Relaxed structures from a DFT study of the Ga vacancy at the threading screw (c-type) dislocation in GaN (P63mc)

They can include metastable forms and reference structures, such as a clean host or a free molecule. Learned potentials proposed many of the starting structures, and made any amorphous part.

The defect in the dipole's cell (Ga335N336, net moment 1 μB), relaxed in r2SCAN:
671
Lattice="17.5781 -19.2567 2.5678 20.6375 19.2567 -2.5087 0 0 10.3674" pbc="T T T"
N 15.379 13.294 -1.354
N 16.965 10.535 -1.323
N 23.313 10.554 -1.317
N 24.892 13.325 -1.302
N 20.138 10.549 -1.242
N 18.541 13.313 -1.172
N 21.717 13.321 -1.16
N 23.287 16.091 -0.992
Ga 13.754 8.697 -0.898
Ga 26.525 8.718 -0.925
N 20.111 16.082 -0.938
Ga 15.348 11.448 -0.772
Ga 15.352 5.949 -0.652
Ga 24.95 5.958 -0.724
Ga 16.947 8.702 -0.674
Ga 23.34 8.714 -0.688
Ga 24.926 11.47 -0.749
Ga 20.144 8.711 -0.602
Ga 18.538 11.457 -0.607
Ga 21.734 11.464 -0.602
Ga 18.554 5.96 -0.512
Ga 21.754 5.963 -0.532
Ga 16.933 14.205 -0.543
Ga 20.125 14.21 -0.451
Ga 23.319 14.218 -0.514
Ga 23.38 3.216 -0.373
N 4.249 3.238 -0.251
Ga 16.967 3.212 -0.327
Ga 20.169 3.219 -0.287
Ga 18.516 16.955 -0.225
Ga 21.701 16.963 -0.222
Ga 12.202 0.462 0.02
Ga 15.395 0.468 -0.009
Ga 18.59 0.471 0.002
Ga 21.794 0.481 0.005
N 32.823 3.226 -0.029
N 7.497 3.229 0.061
N 9.265 0.387 0.233
Ga 2.631 2.286 0.23
Ga 23.41 -2.258 0.402
Ga 5.829 2.284 0.353
Ga 34.454 2.27 0.372
N 31.241 5.981 0.426
Ga 13.829 -2.282 0.477
N 9.056 5.95 0.511
N 28.262 -3.205 0.585
Ga 26.614 -2.178 0.635
Ga 31.259 2.255 0.601
N 29.626 3.251 0.556
N 10.623 8.706 0.716
N 29.656 8.73 0.698
Ga 24.99 -5.012 0.807
N 8.948 -3.145 0.766
N 10.744 3.214 0.812
Ga 32.871 5.026 0.809
N 29.791 -5.959 0.864
N 7.427 -5.926 0.903
Ga 12.243 -5.022 0.896
Ga 10.634 -2.244 0.93
Ga 9.054 2.384 0.874
Ga 7.396 5.03 0.878
N 28.07 5.96 0.86
N 12.226 5.947 0.983
N 26.487 8.725 1.032
Ga 10.649 -7.77 1.119
Ga 26.567 -7.787 1.109
N 28.926 0.327 1.073
N 13.795 8.703 1.059
N 31.423 -3.208 1.208
N 26.559 3.1 1.247
Ga 29.718 5.028 1.248
N 24.931 5.923 1.234
Ga 8.988 7.777 1.164
N 15.386 11.452 1.184
N 24.898 11.492 1.207
Ga 9.06 -4.986 1.348
Ga 28.142 -5.019 1.255
N 5.81 -3.165 1.308
N 15.379 5.924 1.306
N 16.967 8.693 1.282
N 23.325 8.707 1.267
N 18.551 11.466 1.348
N 13.807 3.139 1.442
Ga 10.587 5.024 1.399
N 18.561 5.933 1.444
N 21.747 5.936 1.424
N 20.145 8.703 1.352
N 21.727 11.475 1.353
N 16.965 14.229 1.413
N 23.303 14.25 1.441
Ga 7.475 -7.774 1.474
Ga 29.739 -7.796 1.483
Ga 28.208 2.12 1.522
Ga 28.115 7.789 1.496
N 20.131 14.236 1.503
N 34.519 -3.174 1.553
Ga 29.777 -2.332 1.592
N 16.982 3.167 1.631
N 23.364 3.159 1.585
Ga 12.167 7.787 1.553
Ga 31.336 -5.057 1.741
N 7.162 -0.371 1.659
N 20.169 3.176 1.67
Ga 26.568 4.992 1.731
Ga 13.755 10.54 1.675
Ga 26.522 10.556 1.69
N 18.531 16.994 1.731
N 21.703 17 1.733
Ga 5.873 -5.034 1.772
N 4.162 -0.391 1.803
Ga 24.945 7.782 1.81
Ga 7.394 -2.254 1.881
N 1.02 -0.411 1.854
N 29.716 -0.378 1.912
N 32.906 -0.401 1.884
N 36.07 -0.415 1.927
N 15.417 0.396 1.948
N 24.956 0.37 1.939
Ga 13.758 5.029 1.875
Ga 15.351 7.785 1.851
Ga 16.948 10.532 1.909
Ga 23.338 10.547 1.911
Ga 15.356 13.267 1.882
Ga 24.925 13.313 1.925
N 12.253 0.292 1.975
N 18.59 0.419 1.959
N 21.763 0.423 1.965
Ga 23.362 5.041 2.047
Ga 18.55 7.791 1.998
Ga 21.749 7.794 1.984
Ga 20.141 10.543 1.988
Ga 12.235 2.221 2.056
Ga 16.958 5.043 2.098
Ga 18.536 13.289 2.058
Ga 21.73 13.298 2.068
N 18.61 -16.025 2.247
Ga 4.245 -2.282 2.183
Ga 32.91 -2.31 2.202
Ga 24.981 2.287 2.22
N 2.62 2.35 2.187
Ga 20.158 5.049 2.151
Ga 23.315 16.055 2.234
N 15.399 -16.029 2.295
N 17.019 -2.335 2.278
N 20.21 -2.327 2.268
Ga 8.805 0.342 2.307
Ga 15.388 2.29 2.318
N 34.443 2.335 2.334
N 5.806 2.38 2.303
Ga 20.118 16.042 2.29
N 13.838 -2.36 2.429
N 23.409 -2.332 2.368
Ga 18.575 2.302 2.393
Ga 21.769 2.31 2.383
N 17.005 -13.289 2.492
N 20.215 -13.286 2.509
N 18.615 -5.071 2.487
N 21.813 -5.068 2.548
N 13.797 -13.286 2.628
N 18.611 -10.549 2.603
N 17.013 -7.812 2.625
N 20.215 -7.808 2.622
N 15.42 -5.078 2.579
N 26.634 -2.367 2.635
Ga 2.599 0.46 2.588
Ga 5.716 0.472 2.582
N 31.235 2.367 2.59
N 23.428 -13.29 2.696
N 15.407 -10.55 2.67
N 21.818 -10.549 2.69
Ga 17.007 -0.451 2.699
Ga 20.173 -0.445 2.704
Ga 23.31 -0.438 2.738
Ga 34.498 0.44 2.694
Ga 31.456 0.515 2.74
Ga 37.656 0.453 2.668
Ga 17.012 -16.974 2.798
N 13.815 -7.813 2.781
N 23.414 -7.808 2.772
N 12.231 -5.09 2.849
N 25.009 -5.077 2.766
Ga 13.848 -0.458 2.751
N 8.966 2.27 2.829
N 7.425 5.061 2.832
N 32.845 5.071 2.766
N 25.02 -10.551 2.931
N 12.205 -10.531 2.883
N 10.678 -2.421 2.89
Ga 18.615 -3.202 2.981
Ga 21.794 -3.197 3.03
Ga 26.202 -0.596 2.961
Ga 4.203 3.211 2.975
Ga 15.417 -14.226 3.109
Ga 18.608 -14.223 3.054
Ga 21.795 -14.222 3.148
N 10.608 -7.771 3.077
N 26.605 -7.798 3.067
Ga 15.444 -3.209 3.064
Ga 10.718 -0.535 3.104
N 9.035 7.77 3.123
Ga 17.017 -11.472 3.227
Ga 20.202 -11.468 3.24
Ga 17.027 -5.961 3.201
Ga 20.206 -5.955 3.19
N 28.194 -5.051 3.215
Ga 24.97 -3.221 3.224
Ga 32.866 3.196 3.191
N 29.633 4.999 3.208
Ga 15.43 -8.719 3.331
Ga 18.613 -8.714 3.255
Ga 21.796 -8.712 3.332
Ga 23.383 -5.957 3.333
N 9.006 -4.992 3.31
Ga 7.38 3.178 3.273
Ga 13.828 -11.468 3.365
Ga 23.386 -11.47 3.411
N 7.43 -7.756 3.432
N 29.784 -7.792 3.441
Ga 13.853 -5.973 3.374
Ga 12.301 -3.241 3.357
N 10.631 4.974 3.361
Ga 12.239 -8.703 3.55
N 29.904 -2.474 3.528
N 12.206 7.758 3.512
N 28.069 7.778 3.455
Ga 10.652 -11.463 3.644
Ga 24.976 -8.715 3.559
N 27.962 2.081 3.579
N 13.784 10.542 3.632
N 26.486 10.555 3.646
Ga 26.556 -5.959 3.655
Ga 10.652 -5.935 3.711
N 31.399 -5.066 3.699
N 5.839 -4.982 3.731
Ga 29.6 3.139 3.74
N 26.478 4.986 3.691
Ga 8.982 5.926 3.735
Ga 31.278 5.928 3.652
Ga 28.175 -3.225 3.797
N 7.425 -2.173 3.841
N 13.8 4.99 3.833
N 15.377 7.771 3.807
N 24.904 7.778 3.766
N 15.349 13.333 3.837
Ga 9.06 -8.699 3.873
Ga 28.151 -8.716 3.899
N 21.728 7.789 3.938
Ga 10.574 8.703 3.943
Ga 29.698 8.708 3.924
N 16.954 10.55 3.864
N 20.133 10.555 3.942
N 23.312 10.553 3.866
N 24.89 13.324 3.881
Ga 9.076 -3.167 3.971
N 12.247 2.179 4.001
Ga 10.57 3.139 4.004
N 23.313 5.023 4.001
N 18.552 7.785 3.951
N 18.528 13.324 4.014
N 21.712 13.323 4.024
Ga 29.739 -5.966 4.087
Ga 7.474 -5.935 4.129
N 4.248 -2.235 4.14
N 16.971 5.016 4.053
N 20.145 5.027 4.105
Ga 28.109 5.943 4.091
N 32.952 -2.272 4.16
Ga 29.747 -0.704 4.16
N 24.869 2.238 4.178
Ga 12.158 5.934 4.209
N 20.097 16.088 4.247
N 23.282 16.092 4.192
N 15.389 2.249 4.272
N 18.565 2.266 4.348
N 21.733 2.27 4.337
Ga 13.751 8.706 4.286
Ga 26.525 8.713 4.26
Ga 26.535 3.181 4.441
Ga 15.335 11.472 4.412
Ga 24.925 11.468 4.435
Ga 31.348 -3.285 4.49
Ga 5.891 -3.179 4.532
N 2.639 0.5 4.541
N 5.846 0.534 4.515
Ga 15.349 5.954 4.532
Ga 24.944 5.954 4.457
Ga 16.941 8.711 4.51
Ga 23.34 8.712 4.494
N 37.663 0.489 4.624
Ga 20.141 8.716 4.582
Ga 18.532 11.466 4.577
Ga 21.732 11.465 4.582
Ga 16.918 14.223 4.643
N 13.779 -0.507 4.707
N 16.98 -0.489 4.654
N 20.157 -0.484 4.658
N 23.308 -0.482 4.693
N 31.294 0.399 4.682
N 34.479 0.477 4.651
Ga 13.748 3.202 4.663
Ga 18.548 5.966 4.672
Ga 21.746 5.97 4.652
Ga 20.118 14.214 4.733
Ga 23.316 14.218 4.67
N 17.005 -16.919 4.755
Ga 34.509 -3.227 4.778
N 26.35 -0.504 4.815
Ga 23.343 3.233 4.807
N 18.6 -3.227 4.936
Ga 7.505 -0.405 4.898
Ga 27.983 0.476 4.873
N 4.25 3.24 4.933
Ga 16.96 3.215 4.856
Ga 20.153 3.225 4.898
N 18.606 -14.175 5.009
N 15.394 -3.231 5.02
N 21.803 -3.225 4.986
Ga 4.254 -0.451 5.037
Ga 18.498 16.963 4.962
Ga 21.693 16.964 4.962
N 15.405 -14.182 5.065
N 21.804 -14.167 5.102
N 20.213 -5.965 5.144
Ga 1.05 -0.462 5.084
Ga 32.89 -0.505 5.135
N 10.466 -0.406 5.085
N 32.808 3.209 5.149
N 17.007 -11.443 5.181
N 20.211 -11.439 5.194
N 18.612 -8.704 5.209
N 17.007 -5.967 5.156
N 25.009 -3.225 5.181
Ga 36.077 -0.473 5.161
Ga 12.199 0.462 5.204
Ga 15.387 0.469 5.176
Ga 18.568 0.473 5.19
Ga 21.73 0.485 5.205
Ga 24.838 0.537 5.243
N 7.498 3.23 5.245
N 13.804 -11.445 5.32
N 15.405 -8.705 5.285
N 21.817 -8.705 5.287
N 13.796 -5.963 5.33
N 23.419 -5.965 5.289
N 12.168 -3.205 5.321
N 23.415 -11.448 5.365
N 9.264 0.387 5.417
Ga 2.632 2.287 5.414
Ga 15.415 -16.059 5.521
Ga 18.601 -16.051 5.475
N 12.198 -8.703 5.506
N 25.02 -8.713 5.516
Ga 17.007 -2.283 5.508
Ga 20.192 -2.279 5.498
Ga 5.829 2.285 5.537
N 10.606 -11.471 5.601
N 26.62 -5.946 5.612
Ga 23.373 -2.266 5.593
Ga 34.454 2.266 5.556
N 31.23 5.962 5.607
Ga 17.011 -13.303 5.721
Ga 20.195 -13.297 5.738
N 10.589 -5.936 5.67
Ga 18.61 -5.035 5.718
Ga 13.825 -2.283 5.662
N 29.551 3.191 5.698
N 9.056 5.953 5.695
Ga 18.607 -10.546 5.833
N 9.018 -8.704 5.83
Ga 15.425 -5.038 5.809
Ga 21.795 -5.031 5.779
N 28.24 -3.13 5.752
Ga 31.242 2.265 5.804
Ga 13.827 -13.305 5.854
Ga 23.379 -13.302 5.922
Ga 15.422 -10.549 5.899
Ga 21.794 -10.544 5.919
N 28.198 -8.72 5.857
Ga 17.018 -7.792 5.856
Ga 20.204 -7.789 5.852
Ga 26.533 -2.247 5.9
N 10.623 8.713 5.9
N 29.653 8.727 5.88
Ga 13.831 -7.793 6.011
Ga 23.39 -7.788 6.002
N 29.776 -5.936 6.043
Ga 24.971 -5.019 6.007
N 8.946 -3.147 5.95
N 10.743 3.216 5.996
Ga 32.869 5.02 5.996
N 28.057 5.959 6.044
Ga 12.233 -10.55 6.11
N 7.426 -5.929 6.087
Ga 12.241 -5.025 6.081
Ga 10.632 -2.246 6.115
Ga 9.054 2.385 6.058
Ga 7.397 5.032 6.062
Ga 24.981 -10.552 6.159
N 12.226 5.95 6.166
N 13.793 8.71 6.242
N 26.485 8.727 6.215
Ga 10.646 -7.775 6.303
Ga 26.568 -7.777 6.296
Ga 8.989 7.781 6.348
Ga 28.144 -4.97 6.427
N 31.29 -3.098 6.446
N 26.466 3.177 6.397
Ga 29.706 5.01 6.415
N 24.903 5.952 6.412
N 23.316 8.718 6.449
N 15.375 11.476 6.366
N 24.896 11.494 6.39
Ga 9.059 -4.988 6.532
N 5.808 -3.166 6.492
N 15.377 5.927 6.489
N 16.962 8.702 6.465
N 20.14 8.709 6.536
N 18.546 11.475 6.531
N 21.722 11.48 6.536
N 13.806 3.14 6.625
Ga 10.587 5.025 6.582
N 18.557 5.937 6.627
N 21.736 5.945 6.607
N 16.955 14.247 6.597
N 23.301 14.251 6.625
Ga 7.474 -7.778 6.658
Ga 29.734 -7.777 6.667
N 34.485 -3.153 6.737
Ga 12.166 7.791 6.737
Ga 28.114 7.79 6.682
N 20.126 14.24 6.687
N 7.16 -0.372 6.843
N 28.129 0.407 6.847
N 16.98 3.168 6.814
N 23.34 3.176 6.766
Ga 31.294 -5.002 6.926
Ga 29.676 -2.099 6.929
Ga 28.11 2.353 6.937
N 20.162 3.178 6.855
Ga 26.529 5.038 6.926
Ga 13.752 10.548 6.858
Ga 26.521 10.558 6.873
N 18.524 16.999 6.915
N 21.7 17.001 6.917
Ga 5.872 -5.035 6.956
N 1.011 -0.409 7.04
N 4.158 -0.392 6.988
Ga 15.349 7.788 7.035
Ga 24.935 7.799 6.997
Ga 7.391 -2.255 7.065
N 32.822 -0.352 7.096
N 36.041 -0.406 7.118
N 15.418 0.397 7.132
N 18.594 0.418 7.146
Ga 13.757 5.03 7.059
Ga 16.941 10.543 7.091
Ga 23.333 10.554 7.095
Ga 15.338 13.298 7.059
Ga 24.924 13.314 7.108
N 12.253 0.292 7.159
N 21.78 0.421 7.161
N 24.972 0.415 7.18
Ga 12.235 2.221 7.24
Ga 23.348 5.054 7.235
Ga 18.546 7.796 7.181
Ga 21.743 7.801 7.169
Ga 20.136 10.549 7.172
Ga 18.528 13.297 7.24
Ga 16.957 5.044 7.282
Ga 20.154 5.051 7.336
Ga 21.726 13.302 7.252
N 18.61 -16.024 7.431
Ga 4.242 -2.282 7.367
Ga 32.875 -2.266 7.39
N 29.342 -0.185 7.435
N 2.619 2.35 7.37
Ga 24.955 2.325 7.438
Ga 23.313 16.056 7.418
N 15.396 -16.031 7.477
N 17.018 -2.335 7.462
N 20.209 -2.326 7.453
N 23.409 -2.319 7.549
Ga 8.804 0.341 7.491
Ga 15.388 2.29 7.502
N 34.449 2.348 7.513
N 5.806 2.378 7.486
Ga 20.112 16.046 7.473
N 13.837 -2.36 7.614
Ga 18.574 2.302 7.578
Ga 21.765 2.31 7.569
N 17.004 -13.29 7.676
N 20.215 -13.285 7.693
N 18.615 -5.07 7.672
N 21.814 -5.061 7.733
N 13.792 -13.292 7.811
N 18.611 -10.548 7.786
N 17.013 -7.812 7.809
N 20.216 -7.806 7.806
N 15.419 -5.079 7.763
N 26.624 -2.298 7.844
Ga 2.594 0.46 7.772
Ga 5.714 0.472 7.765
N 31.247 2.435 7.765
N 23.429 -13.288 7.88
N 15.405 -10.553 7.853
N 21.819 -10.545 7.874
Ga 13.848 -0.458 7.935
Ga 17.01 -0.451 7.884
Ga 20.19 -0.444 7.891
Ga 23.383 -0.427 7.939
Ga 31.268 0.55 7.928
Ga 34.449 0.455 7.884
Ga 37.64 0.454 7.853
Ga 17.013 -16.974 7.981
N 13.813 -7.815 7.964
N 23.417 -7.796 7.957
N 12.231 -5.091 8.033
N 25.011 -5.036 7.961
Ga 26.626 -0.355 8.033
N 8.967 2.268 8.013
N 7.426 5.059 8.015
N 32.86 5.089 7.95
N 12.2 -10.538 8.065
N 25.021 -10.545 8.115
N 10.678 -2.422 8.075
Ga 18.608 -14.222 8.238
Ga 15.444 -3.209 8.247
Ga 18.617 -3.2 8.165
Ga 21.804 -3.187 8.214
Ga 4.203 3.21 8.159
Ga 15.417 -14.227 8.293
Ga 21.796 -14.221 8.332
N 10.607 -7.773 8.26
N 26.607 -7.782 8.251
Ga 10.718 -0.535 8.287
N 9.035 7.767 8.306
Ga 17.016 -11.472 8.411
Ga 20.204 -11.466 8.424
Ga 18.614 -8.713 8.439
Ga 17.027 -5.961 8.385
Ga 20.209 -5.951 8.374
N 28.204 -5.015 8.387
Ga 24.999 -3.15 8.419
Ga 32.881 3.21 8.376
N 29.67 5.081 8.37
Ga 13.826 -11.471 8.548
Ga 15.43 -8.721 8.514
Ga 21.799 -8.706 8.516
Ga 23.392 -5.939 8.517
N 9.006 -4.993 8.493
Ga 12.301 -3.241 8.54
Ga 7.38 3.177 8.457
N 10.632 4.972 8.544
Ga 23.388 -11.466 8.594
N 7.429 -7.757 8.616
N 29.783 -7.774 8.625
Ga 13.852 -5.974 8.557
N 28.072 7.796 8.638
Ga 12.237 -8.706 8.732
Ga 24.979 -8.706 8.742
N 12.208 7.754 8.695
Ga 10.648 -11.47 8.825
Ga 26.562 -5.935 8.827
N 28.08 2.322 8.81
Ga 31.303 5.969 8.833
N 13.791 10.529 8.814
N 26.486 10.56 8.83
Ga 10.652 -5.936 8.894
N 5.839 -4.982 8.915
N 31.373 -5.005 8.874
N 29.818 -2.209 8.918
N 26.479 5.02 8.883
Ga 8.982 5.924 8.919
Ga 28.172 -3.192 8.982
N 7.424 -2.174 9.024
Ga 29.677 3.253 8.968
N 13.802 4.987 9.016
N 15.38 7.765 8.991
N 24.902 7.787 8.953
Ga 9.06 -8.701 9.057
Ga 28.152 -8.706 9.082
N 18.557 7.778 9.134
N 21.731 7.785 9.123
Ga 10.575 8.697 9.126
Ga 29.703 8.719 9.107
Ga 9.076 -3.168 9.154
N 12.249 2.178 9.186
Ga 10.572 3.138 9.188
N 16.975 5.012 9.237
N 23.322 5.019 9.189
Ga 7.474 -5.935 9.313
Ga 29.737 -5.946 9.274
N 4.247 -2.235 9.323
N 32.949 -2.23 9.333
N 20.151 5.022 9.289
Ga 28.119 5.96 9.267
N 24.933 2.259 9.386
Ga 12.159 5.931 9.393
N 15.394 2.249 9.456
N 18.576 2.265 9.533
N 21.758 2.271 9.522
Ga 31.319 -3.203 9.64
Ga 29.326 -0.292 9.562
Ga 26.612 3.188 9.643
Ga 5.89 -3.178 9.716
N 2.635 0.499 9.725
N 5.845 0.533 9.698
N 16.993 -0.487 9.839
N 20.193 -0.478 9.845
N 34.444 0.488 9.836
N 37.651 0.49 9.807
Ga 13.752 3.2 9.848
N 17.006 -16.917 9.938
N 13.785 -0.506 9.891
N 23.403 -0.469 9.891
N 31.195 0.484 9.874
Ga 34.492 -3.207 9.962
N 26.688 -0.471 9.973
N 18.611 -3.222 10.121
Ga 7.505 -0.404 10.081
N 15.411 -14.178 10.248
N 18.608 -14.175 10.193
N 15.4 -3.228 10.204
N 21.825 -3.215 10.172
Ga 4.251 -0.451 10.22
N 21.805 -14.167 10.285
N 17.011 -5.963 10.339
N 20.22 -5.96 10.328
Ga 1.042 -0.461 10.266
Ga 32.809 -0.47 10.281
Ga 36.053 -0.466 10.335
N 10.468 -0.405 10.268
Ga 25.074 0.463 10.317
N 17.011 -11.44 10.365
N 20.213 -11.438 10.377
N 18.615 -8.701 10.392
N 25.052 -3.207 10.381
N 13.811 -11.436 10.503
N 23.415 -11.449 10.549
N 15.409 -8.701 10.468
N 21.82 -8.703 10.47
N 13.8 -5.957 10.513
N 23.429 -5.96 10.473
N 12.17 -3.203 10.504
Ga 15.418 -16.056 10.705
Ga 18.602 -16.051 10.659
N 12.204 -8.691 10.688
N 25.02 -8.717 10.699
Ga 17.015 -2.281 10.691
Ga 20.208 -2.275 10.679
N 10.62 -11.44 10.78
N 26.627 -5.962 10.786
Ga 17.015 -13.301 10.905
Ga 20.197 -13.296 10.922
N 10.591 -5.932 10.854
Ga 18.615 -5.032 10.901
Ga 13.838 -13.296 11.039
Ga 18.61 -10.544 11.016
N 9.02 -8.696 11.013
N 28.2 -8.728 11.04
Ga 17.021 -7.789 11.039
Ga 20.207 -7.786 11.035
Ga 15.429 -5.035 10.992
Ga 21.805 -5.025 10.96
Ga 23.38 -13.303 11.106
Ga 15.427 -10.544 11.083
Ga 21.796 -10.543 11.102
Ga 13.836 -7.786 11.195
Ga 23.393 -7.785 11.184
Ga 24.981 -10.555 11.342
Ga 12.244 -10.534 11.293
